Relaxed structures: Cmcm ZrGe2(010) on Fm-3m SnF3(100)

5 cells of ZrGe2(010) on 2 of SnF3(100), with [201] along [001]; the film is strained by +3.2% and +1.9% in the plane and −1.7% along its normal. The learned potential PET-MAD placed the film on the substrate, for up to three pairs of terminations. DFT then relaxed up to 6 Å on each side of the interface, with the rest of the substrate held and the rest of the film rigid, and the same atoms of each slab alone.

The interface (60 F, 40 Ge, 20 Sn and 20 Zr atoms), relaxed in r2SCAN+rVV10:
140
Lattice="6.1395 6.1395 0 -6.1395 6.1395 0 0 0 48" pbc="T T F"
F -0.054 0.199 6.853
F -0.054 6.338 6.853
F -1.433 4.386 8.509
F 1.417 4.397 8.473
Sn -3.058 8.767 8.535
Sn 3.082 8.767 8.535
F -1.433 10.525 8.509
F 1.417 10.536 8.473
Sn -0.009 5.793 8.682
Sn -0.009 11.933 8.682
F -4.74 7.168 9.144
F 1.4 7.168 9.144
F -1.421 7.159 9.182
F 4.718 7.159 9.182
F 0.011 5.295 10.604
F 0.011 11.434 10.604
F -3.071 9.187 10.678
F 3.069 9.187 10.678
Sn 0 0 12.708
F -1.668 1.667 12.708
F 1.668 1.667 12.708
Sn -3.07 3.07 12.708
Sn 3.07 3.07 12.708
F -4.472 4.472 12.708
F -1.667 4.472 12.708
F 1.667 4.472 12.708
F 4.472 4.472 12.708
Sn 0 6.14 12.708
F -1.667 7.807 12.708
F 1.667 7.807 12.708
F -3.07 3.07 14.691
F 3.07 3.07 14.691
F 0 0 15.066
F 0 6.14 15.066
Sn 0 0 17.049
F -1.402 1.402 17.049
F 1.402 1.402 17.049
Sn -3.07 3.07 17.049
Sn 3.07 3.07 17.049
F -4.737 4.737 17.049
F -1.402 4.737 17.049
F 1.402 4.737 17.049
F 4.737 4.737 17.049
Sn 0 6.14 17.049
F -1.402 7.542 17.049
F 1.402 7.542 17.049
F 0 0 19.032
F 0 6.14 19.032
F -3.07 3.07 19.407
F 3.07 3.07 19.407
Sn 0 0 21.39
F -1.667 1.667 21.39
F 1.667 1.667 21.39
Sn -3.07 3.07 21.39
Sn 3.07 3.07 21.39
F -4.472 4.472 21.39
F -1.667 4.472 21.39
F 1.667 4.472 21.39
F 4.472 4.472 21.39
Sn 0 6.14 21.39
F -1.667 7.807 21.39
F 1.667 7.807 21.39
F 3.045 3.285 23.349
F 3.063 9.155 23.415
F 0.5 5.638 23.738
F -0.322 11.671 23.681
F -1.455 7.485 24.438
F -4.421 7.32 24.46
F -1.463 1.536 25.036
F -1.519 4.472 25.156
F -4.374 4.561 25.177
F 1.438 7.731 25.192
Sn -3.014 8.677 25.34
Sn -5.816 6.101 25.474
Sn -0.104 6.282 25.511
Sn -2.916 2.961 25.558
F 2.062 5.122 26.543
F -0.696 9.932 26.543
F 0.877 2.493 26.684
F -2.852 6.687 26.674
Zr 0.65 1.525 28.404
Zr -1.811 6.404 28.399
Zr 1.922 5.208 28.495
Zr -0.571 10.084 28.501
Zr 3.103 8.879 28.659
Ge 0.661 7.649 28.841
Ge -0.588 3.971 28.945
Ge -4.276 5.174 28.926
Ge 4.356 6.436 28.88
Ge -3.003 8.877 29.066
Ge 1.275 3.345 30.827
Ge -2.386 4.588 30.792
Ge 2.53 7.024 30.8
Ge -1.157 8.241 30.813
Ge 0.051 11.937 30.809
Zr -1.153 2.099 31.492
Zr 3.745 4.562 31.503
Zr 0.063 5.803 31.499
Zr -3.621 7.029 31.488
Zr 1.291 9.49 31.48
Ge 0.677 1.501 33.644
Ge -0.551 3.958 33.645
Ge -4.235 5.186 33.645
Ge 1.905 5.185 33.644
Ge -1.779 6.413 33.644
Ge 4.361 6.414 33.645
Ge 0.677 7.642 33.645
Ge -3.007 8.869 33.645
Ge 3.133 8.868 33.644
Ge -0.551 10.096 33.644
Zr 1.289 3.343 35.815
Zr -2.395 4.571 35.815
Zr 2.517 7.027 35.815
Zr -1.167 8.255 35.815
Zr 0.061 11.938 35.815
Ge -1.166 2.115 36.502
Ge 3.746 4.571 36.502
Ge 0.062 5.798 36.502
Ge -3.622 7.026 36.502
Ge 1.29 9.482 36.502
Ge 0.671 1.498 38.373
Ge 1.899 5.181 38.373
Ge -1.785 6.409 38.373
Ge 3.127 8.865 38.373
Ge -0.557 10.093 38.373
Zr -0.558 3.955 38.763
Zr -4.242 5.183 38.763
Zr 4.354 6.411 38.763
Zr 0.67 7.639 38.763
Zr -3.014 8.867 38.763
Ge -1.163 2.118 41.035
Ge 1.285 3.345 41.029
Ge -2.399 4.573 41.029
Ge 3.749 4.574 41.035
Ge 0.065 5.802 41.035
Ge -3.619 7.03 41.035
Ge 2.513 7.029 41.029
Ge -1.171 8.257 41.029
Ge 1.293 9.485 41.035
Ge 0.057 11.941 41.029

The strained slab of Cmcm ZrGe2(010) alone (40 Ge and 20 Zr atoms), relaxed in r2SCAN+rVV10:
60
Lattice="6.1395 6.1395 0 -6.1395 6.1395 0 0 0 25.6" pbc="T T F"
Ge -0.585 4.036 6.573
Ge 4.324 6.485 6.568
Ge -3.046 8.934 6.575
Zr 0.631 1.582 6.682
Zr 1.876 5.249 6.682
Ge -4.276 5.257 6.677
Zr -1.816 6.486 6.689
Ge 0.644 7.714 6.678
Zr 3.11 8.939 6.688
Zr -0.602 10.172 6.687
Ge 1.251 3.416 8.721
Ge -2.424 4.641 8.741
Ge 2.491 7.096 8.734
Ge -1.215 8.331 8.741
Ge 0.01 12.015 8.734
Zr -1.204 2.189 9.497
Zr 3.705 4.643 9.497
Zr 0.025 5.876 9.494
Zr -3.663 7.095 9.495
Zr 1.251 9.556 9.494
Ge 0.638 1.574 11.633
Ge -0.59 4.031 11.633
Ge -4.274 5.259 11.633
Ge 1.866 5.258 11.633
Ge -1.818 6.486 11.633
Ge 4.321 6.487 11.633
Ge 0.638 7.715 11.633
Ge -3.046 8.943 11.633
Ge 3.094 8.942 11.633
Ge -0.59 10.17 11.633
Zr 1.25 3.416 13.804
Zr -2.434 4.644 13.804
Zr 2.478 7.1 13.804
Zr -1.206 8.328 13.804
Zr 0.022 12.011 13.804
Ge -1.205 2.188 14.491
Ge 3.706 4.644 14.491
Ge 0.023 5.872 14.491
Ge -3.661 7.1 14.491
Ge 1.251 9.555 14.491
Ge 0.632 1.571 16.362
Ge 1.86 5.255 16.362
Ge -1.824 6.483 16.362
Ge 3.088 8.938 16.362
Ge -0.596 10.166 16.362
Zr -0.597 4.029 16.752
Zr -4.281 5.257 16.752
Zr 4.314 6.484 16.752
Zr 0.631 7.712 16.752
Zr -3.053 8.94 16.752
Ge -1.202 2.191 19.024
Ge 1.246 3.419 19.017
Ge -2.438 4.646 19.017
Ge 3.71 4.647 19.024
Ge 0.026 5.875 19.024
Ge -3.658 7.103 19.024
Ge 2.474 7.102 19.017
Ge -1.21 8.33 19.017
Ge 1.254 9.559 19.024
Ge 0.018 12.014 19.017

The interface (60 F, 40 Ge, 20 Sn and 20 Zr atoms), relaxed in r2SCAN+rVV10:
140
Lattice="6.1395 6.1395 0 -6.1395 6.1395 0 0 0 48" pbc="T T F"
F -0.054 0.199 6.823
F -0.054 6.338 6.823
F 1.417 4.397 8.443
F 1.417 10.536 8.443
F -1.433 4.386 8.479
Sn -3.058 8.767 8.505
Sn 3.082 8.767 8.505
F -1.433 10.525 8.479
Sn -0.009 5.793 8.652
Sn -0.009 11.933 8.652
F -4.74 7.168 9.114
F 1.4 7.168 9.114
F -1.421 7.159 9.152
F 4.718 7.159 9.152
F 0.011 5.295 10.574
F -3.071 9.187 10.648
F 3.069 9.187 10.648
F 0.011 11.434 10.574
Sn 0 0 12.678
F -1.668 1.667 12.678
F 1.668 1.667 12.678
Sn -3.07 3.07 12.678
Sn 3.07 3.07 12.678
F -4.472 4.472 12.678
F -1.667 4.472 12.678
F 1.667 4.472 12.678
F 4.472 4.472 12.678
Sn 0 6.14 12.678
F -1.667 7.807 12.678
F 1.667 7.807 12.678
F -3.07 3.07 14.661
F 3.07 3.07 14.661
F 0 0 15.036
F 0 6.14 15.036
Sn 0 0 17.019
F -1.402 1.402 17.019
F 1.402 1.402 17.019
Sn -3.07 3.07 17.019
Sn 3.07 3.07 17.019
F -4.737 4.737 17.019
F -1.402 4.737 17.019
F 1.402 4.737 17.019
F 4.737 4.737 17.019
Sn 0 6.14 17.019
F -1.402 7.542 17.019
F 1.402 7.542 17.019
F 0 0 19.002
F 0 6.14 19.002
F -3.07 3.07 19.377
F 3.07 3.07 19.377
Sn 0 0 21.36
F -1.667 1.667 21.36
F 1.667 1.667 21.36
Sn -3.07 3.07 21.36
Sn 3.07 3.07 21.36
F -4.472 4.472 21.36
F -1.667 4.472 21.36
F 1.667 4.472 21.36
F 4.472 4.472 21.36
Sn 0 6.14 21.36
F -1.667 7.807 21.36
F 1.667 7.807 21.36
F 3.035 9.216 23.299
F -3.048 9.226 23.365
F 1.184 5.945 23.661
F -5.545 6.719 23.69
F -0.993 7.465 24.247
F -0.56 10.42 24.215
F -0.691 4.575 25.238
Sn -1.963 9.119 25.257
F -4.083 4.993 25.394
Sn 0.295 6.252 25.361
Sn 0.272 11.948 25.383
F 4.589 6.441 25.612
F 1.082 8.039 25.683
Sn -2.745 3.005 25.963
F 0.917 1.218 26.47
F 1.742 5.467 26.488
F -1.175 6.767 26.659
F -0.188 10.458 26.692
Ge -0.305 4.128 28.5
Ge -3.882 5.361 28.536
Ge 4.572 6.66 28.5
Ge -2.745 9.098 28.49
Ge 1.008 7.933 28.577
Zr 0.96 1.662 28.85
Zr 2.125 5.404 28.87
Zr -1.449 6.662 28.924
Zr -2.71 2.964 29.026
Zr -0.285 10.36 28.953
Ge -0.835 2.324 31.101
Ge 1.582 3.555 31.08
Ge -2.081 4.824 31.123
Ge 4.009 4.799 31.091
Ge -5.782 6.034 31.102
Ge 0.358 6.029 31.103
Ge 2.792 7.215 31.112
Ge -3.328 7.257 31.086
Ge -0.871 8.492 31.114
Ge 1.559 9.738 31.128
Zr -0.256 4.189 33.276
Zr -3.94 5.417 33.276
Zr 4.655 6.645 33.276
Zr 0.972 7.873 33.276
Zr -2.712 9.101 33.276
Ge 0.973 1.733 33.963
Ge -2.711 2.961 33.963
Ge 2.2 5.417 33.963
Ge -1.483 6.645 33.963
Ge -0.255 10.328 33.963
Ge -0.868 2.348 35.684
Ge 4.043 4.804 35.684
Ge 0.36 6.032 35.684
Ge -3.324 7.26 35.684
Ge 1.587 9.716 35.684
Zr 1.587 3.577 36.372
Zr -2.097 4.805 36.372
Zr -5.781 6.033 36.372
Zr 2.815 7.261 36.372
Zr -0.869 8.489 36.372
Ge 0.976 1.735 38.571
Ge -2.707 2.963 38.571
Ge -0.25 4.189 38.572
Ge -3.933 5.417 38.572
Ge 2.204 5.419 38.571
Ge -1.48 6.647 38.571
Ge 4.662 6.645 38.572
Ge 0.978 7.873 38.572
Ge -2.705 9.101 38.572
Ge -0.252 10.331 38.571
Zr -0.875 2.347 40.703
Zr 4.037 4.803 40.703
Zr 0.353 6.031 40.703
Zr -3.33 7.259 40.703
Zr 1.581 9.714 40.703
Ge 1.584 3.577 41.163
Ge -2.1 4.805 41.163
Ge -5.783 6.033 41.163
Ge 2.812 7.261 41.163
Ge -0.872 8.489 41.163

The strained slab of Cmcm ZrGe2(010) alone (40 Ge and 20 Zr atoms), relaxed in r2SCAN+rVV10:
60
Lattice="6.1395 6.1395 0 -6.1395 6.1395 0 0 0 26.88" pbc="T T F"
Ge -0.237 4.225 7.242
Ge 4.676 6.678 7.243
Ge 0.993 7.908 7.243
Ge -2.693 9.135 7.243
Ge -3.92 5.452 7.259
Zr 0.99 1.766 7.768
Zr -2.69 2.998 7.768
Zr 2.22 5.452 7.769
Zr -1.465 6.681 7.768
Zr -0.234 10.361 7.768
Ge -0.849 2.383 9.917
Ge 1.609 3.611 9.921
Ge -2.077 4.837 9.92
Ge 4.062 4.84 9.917
Ge -5.76 6.067 9.92
Ge 0.38 6.065 9.916
Ge -3.303 7.294 9.915
Ge 2.834 7.294 9.921
Ge -0.849 8.522 9.922
Ge 1.606 9.751 9.915
Zr -0.236 4.224 12.08
Zr -3.919 5.452 12.08
Zr 4.676 6.68 12.08
Zr 0.992 7.908 12.08
Zr -2.691 9.136 12.08
Ge 0.993 1.768 12.767
Ge -2.69 2.996 12.767
Ge 2.221 5.452 12.767
Ge -1.462 6.68 12.767
Ge -0.234 10.364 12.767
Ge -0.848 2.384 14.488
Ge 4.064 4.839 14.488
Ge 0.38 6.067 14.488
Ge -3.303 7.295 14.488
Ge 1.608 9.751 14.488
Zr 1.608 3.612 15.175
Zr -2.076 4.84 15.175
Zr -5.76 6.068 15.175
Zr 2.835 7.296 15.175
Zr -0.848 8.524 15.175
Ge 0.997 1.77 17.375
Ge -2.687 2.998 17.375
Ge -0.229 4.224 17.376
Ge -3.913 5.452 17.376
Ge 2.225 5.454 17.375
Ge -1.459 6.682 17.375
Ge 4.683 6.68 17.376
Ge 0.999 7.908 17.376
Ge -2.685 9.136 17.376
Ge -0.231 10.366 17.375
Zr -0.854 2.382 19.507
Zr 4.058 4.838 19.507
Zr 0.374 6.066 19.507
Zr -3.31 7.294 19.507
Zr 1.602 9.75 19.507
Ge 1.605 3.613 19.967
Ge -2.079 4.841 19.967
Ge -5.762 6.069 19.967
Ge 2.833 7.296 19.967
Ge -0.851 8.524 19.967

The interface (60 F, 40 Ge, 20 Sn and 20 Zr atoms), relaxed in r2SCAN+rVV10:
140
Lattice="6.1395 6.1395 0 -6.1395 6.1395 0 0 0 48" pbc="T T F"
F -0.054 0.199 6.575
F -0.054 6.338 6.575
F -1.433 4.386 8.232
F 1.417 4.397 8.195
F -1.433 10.525 8.232
F 1.417 10.536 8.195
Sn -3.058 8.767 8.258
Sn 3.082 8.767 8.258
Sn -0.009 5.793 8.404
Sn -0.009 11.933 8.404
F -4.74 7.168 8.867
F -1.421 7.159 8.905
F 1.4 7.168 8.867
F 4.718 7.159 8.905
F 0.011 5.295 10.327
F 0.011 11.434 10.327
F -3.071 9.187 10.401
F 3.069 9.187 10.401
Sn 0 0 12.43
F -1.668 1.667 12.43
F 1.668 1.667 12.43
Sn -3.07 3.07 12.43
Sn 3.07 3.07 12.43
F -4.472 4.472 12.43
F -1.667 4.472 12.43
F 1.667 4.472 12.43
F 4.472 4.472 12.43
Sn 0 6.14 12.43
F -1.667 7.807 12.43
F 1.667 7.807 12.43
F -3.07 3.07 14.413
F 3.07 3.07 14.413
F 0 0 14.788
F 0 6.14 14.788
Sn 0 0 16.772
F -1.402 1.402 16.772
F 1.402 1.402 16.772
Sn -3.07 3.07 16.772
Sn 3.07 3.07 16.772
F -4.737 4.737 16.772
F -1.402 4.737 16.772
F 1.402 4.737 16.772
F 4.737 4.737 16.772
Sn 0 6.14 16.772
F -1.402 7.542 16.772
F 1.402 7.542 16.772
F 0 0 18.755
F 0 6.14 18.755
F -3.07 3.07 19.13
F 3.07 3.07 19.13
Sn 0 0 21.113
F -1.667 1.667 21.113
F 1.667 1.667 21.113
Sn -3.07 3.07 21.113
Sn 3.07 3.07 21.113
F -4.472 4.472 21.113
F -1.667 4.472 21.113
F 1.667 4.472 21.113
F 4.472 4.472 21.113
Sn 0 6.14 21.113
F -1.667 7.807 21.113
F 1.667 7.807 21.113
F -3.015 3.13 23.113
F 3.061 3.108 23.134
F 4.957 5.944 23.135
F -0.71 5.792 23.338
F 1.189 7.659 23.992
F 0.703 1.358 24.404
F 0.74 10.773 24.654
F 1.453 4.968 24.861
Sn 5.587 6.101 24.981
Sn 0.01 6.376 25.07
F -1.355 7.821 25.148
F 4.045 7.4 25.199
Sn 2.45 8.974 25.229
Sn 2.723 3.09 25.304
F 4.23 4.64 25.435
F -1.044 5.159 26.116
F 1.128 7.258 26.446
F -0.052 0.177 26.827
Ge 3.468 7.142 28.648
Ge -0.674 8.627 28.642
Ge 1.802 3.534 28.945
Ge -2.928 7.264 28.931
Ge 2.12 9.822 28.913
Ge -0.497 2.412 29.142
Ge 4.501 4.809 29.099
Ge 0.725 5.831 29.137
Ge -1.656 4.776 29.211
Ge -5.189 5.89 29.272
Zr 1.446 7.858 30.976
Zr 5.153 6.63 31.245
Zr -2.32 9.063 31.197
Zr 0.196 4.12 31.391
Zr -3.409 5.398 31.381
Ge -2.264 2.91 31.696
Ge 2.663 5.413 31.683
Ge -0.978 6.649 31.72
Ge 0.216 10.276 31.692
Ge 1.438 1.679 31.766
Ge -0.404 2.322 33.575
Ge 4.507 4.778 33.575
Ge 0.824 6.006 33.575
Ge -2.86 7.234 33.575
Ge 2.051 9.689 33.575
Zr 2.051 3.55 34.263
Zr -1.633 4.778 34.263
Zr -5.317 6.006 34.263
Zr 3.279 7.234 34.263
Zr -0.405 8.462 34.263
Ge 1.438 1.708 36.433
Ge -2.246 2.936 36.433
Ge 0.21 4.163 36.432
Ge -3.474 5.391 36.432
Ge 2.665 5.392 36.433
Ge -1.018 6.62 36.433
Ge 5.122 6.619 36.432
Ge 1.438 7.846 36.432
Ge -2.246 9.074 36.432
Ge 0.21 10.303 36.433
Zr -0.408 2.318 38.57
Zr 4.503 4.774 38.57
Zr 0.82 6.002 38.57
Zr -2.864 7.23 38.57
Zr 2.048 9.685 38.57
Ge 2.049 3.549 39.339
Ge -1.635 4.777 39.339
Ge -5.319 6.005 39.339
Ge 3.276 7.232 39.339
Ge -0.407 8.46 39.339
Zr 1.434 1.706 41.355
Zr -2.25 2.934 41.355
Zr 2.662 5.39 41.355
Zr -1.022 6.618 41.355
Zr 0.206 10.302 41.355
Ge 0.208 4.16 41.458
Ge -3.476 5.388 41.458
Ge 5.12 6.616 41.458
Ge 1.436 7.844 41.458
Ge -2.248 9.072 41.458

The strained slab of Cmcm ZrGe2(010) alone (40 Ge and 20 Zr atoms), relaxed in r2SCAN+rVV10:
60
Lattice="6.1395 6.1395 0 -6.1395 6.1395 0 0 0 25.6" pbc="T T F"
Ge -0.409 2.312 6.588
Ge 2.044 3.539 6.59
Ge -1.64 4.767 6.59
Ge 4.503 4.768 6.588
Ge -5.324 5.995 6.59
Ge 0.819 5.996 6.588
Ge -2.865 7.224 6.588
Ge 3.272 7.223 6.59
Ge -0.412 8.451 6.59
Ge 2.047 9.68 6.588
Zr 0.203 4.152 8.845
Zr -3.481 5.38 8.845
Zr 5.115 6.608 8.845
Zr 1.431 7.836 8.845
Zr -2.253 9.064 8.845
Ge 1.431 1.696 9.236
Ge -2.252 2.924 9.236
Ge 2.659 5.38 9.236
Ge -1.025 6.608 9.236
Ge 0.203 10.291 9.236
Ge -0.408 2.311 11.125
Ge 4.503 4.767 11.125
Ge 0.82 5.995 11.125
Ge -2.864 7.223 11.125
Ge 2.047 9.678 11.125
Zr 2.047 3.54 11.813
Zr -1.637 4.768 11.813
Zr -5.321 5.995 11.813
Zr 3.275 7.223 11.813
Zr -0.409 8.451 11.813
Ge 1.434 1.697 13.983
Ge -2.25 2.925 13.983
Ge 0.206 4.152 13.983
Ge -3.478 5.38 13.983
Ge 2.662 5.381 13.983
Ge -1.022 6.609 13.983
Ge 5.118 6.608 13.983
Ge 1.434 7.836 13.983
Ge -2.25 9.063 13.983
Ge 0.206 10.292 13.983
Zr -0.412 2.307 16.121
Zr 4.499 4.763 16.121
Zr 0.816 5.991 16.121
Zr -2.868 7.219 16.121
Zr 2.044 9.675 16.121
Ge 2.045 3.538 16.89
Ge -1.639 4.766 16.89
Ge -5.323 5.994 16.89
Ge 3.272 7.222 16.89
Ge -0.411 8.45 16.89
Zr 1.43 1.696 18.905
Zr -2.254 2.924 18.905
Zr 2.658 5.379 18.905
Zr -1.026 6.607 18.905
Zr 0.202 10.291 18.905
Ge 0.204 4.149 19.008
Ge -3.48 5.377 19.008
Ge 5.116 6.605 19.008
Ge 1.432 7.833 19.008
Ge -2.252 9.061 19.008
